Relaxed point defects in Mg3InGaO6 (R3m)

Each is one defect in a periodic cell, named by the atoms that it adds and removes. Nearby atoms may have rearranged, and its site needn't be the most stable one. Unless it was free, the lattice is the bulk crystal's, which may come from another functional.

One O vacancy (Ga9In9Mg27O53), relaxed in r2SCAN:
98
Lattice="4.9792 8.6243 0 -9.9585 0 0 -16.5974 -7.666 13.5313" pbc="T T T"
Mg -6.65 0 0.024
Mg -3.308 0.001 0.019
Mg -8.305 2.867 0.021
Mg -4.978 2.874 0.017
Mg -1.655 2.865 0.019
Mg 0.001 5.749 0.015
Mg -6.635 5.759 0.021
Mg -3.325 5.759 0.024
O -6.641 1.917 0.544
O -3.317 1.915 0.547
O -0.001 1.853 0.538
O -4.98 4.793 0.544
O -1.664 4.787 0.544
O 1.665 4.789 0.546
O -3.376 7.699 0.538
O 0.002 7.672 0.544
O 3.374 7.699 0.538
Ga -4.979 -0.956 2.467
Ga -11.483 -0.881 2.467
Ga -8.433 -0.881 2.466
O -6.671 -0.018 2.483
O -3.287 -0.018 2.49
Ga -9.958 1.761 2.467
Ga -6.652 1.909 2.467
Ga -3.307 1.909 2.469
O -8.331 2.856 2.486
O -4.979 2.875 2.483
O -1.628 2.856 2.49
Ga -8.297 4.79 2.467
Ga -4.979 4.806 2.467
Ga -1.662 4.79 2.467
O 0 5.75 2.482
O -6.638 5.787 2.486
O -3.319 5.786 2.483
O -4.98 -0.955 4.403
O -11.557 -0.925 4.41
O -8.358 -0.924 4.408
O -9.957 1.847 4.41
O -6.64 1.915 4.402
O -3.319 1.916 4.407
O -8.295 4.789 4.401
O -4.979 4.793 4.402
O -1.663 4.791 4.403
Mg -13.266 -0.003 4.88
Mg -6.651 -0.001 4.883
Mg -11.61 2.866 4.88
Mg -8.304 2.866 4.882
Mg -4.981 2.876 4.895
Mg -9.957 5.749 4.895
Mg -6.634 5.759 4.882
Mg -3.325 5.76 4.883
Mg -9.957 -0.001 5.04
O -14.936 -2.876 6.862
O -11.619 -2.872 6.855
O -8.299 -2.868 6.856
O -13.273 -0.006 6.855
O -6.645 -0.003 6.856
O -11.611 2.874 6.855
O -8.302 2.874 6.855
O -4.983 2.877 6.864
O -9.956 -0.001 6.961
Mg -16.599 -3.831 7.44
Mg -13.276 -3.834 7.449
Mg -9.959 -3.83 7.449
Mg -14.94 -0.958 7.44
Mg -13.279 1.917 7.431
Mg -6.641 1.915 7.449
Mg -11.631 -0.97 7.471
Mg -8.283 -0.968 7.48
Mg -9.955 1.934 7.471
O -19.915 -3.828 9.424
O -16.6 -3.825 9.413
O -13.277 -3.833 9.424
O -18.244 -0.966 9.438
O -14.946 -0.96 9.413
O -11.623 -0.976 9.425
O -16.601 1.913 9.424
O -13.287 1.922 9.401
O -9.946 1.93 9.425
In -19.916 -5.75 10.488
In -16.6 -5.739 10.464
In -13.277 -5.748 10.506
In -18.258 -2.878 10.509
In -14.937 -2.875 10.496
In -11.619 -2.876 10.506
In -16.595 0.002 10.509
In -13.288 -0.003 10.464
In -9.951 -0.004 10.467
O -11.621 0.96 11.51
O -21.573 -4.793 11.591
O -18.251 -4.799 11.59
O -14.948 -4.792 11.593
O -19.917 -1.908 11.596
O -16.593 -1.919 11.593
O -13.283 -1.908 11.593
O -18.265 0.954 11.596
O -14.928 0.957 11.59
Mg -11.619 0.959 13.415
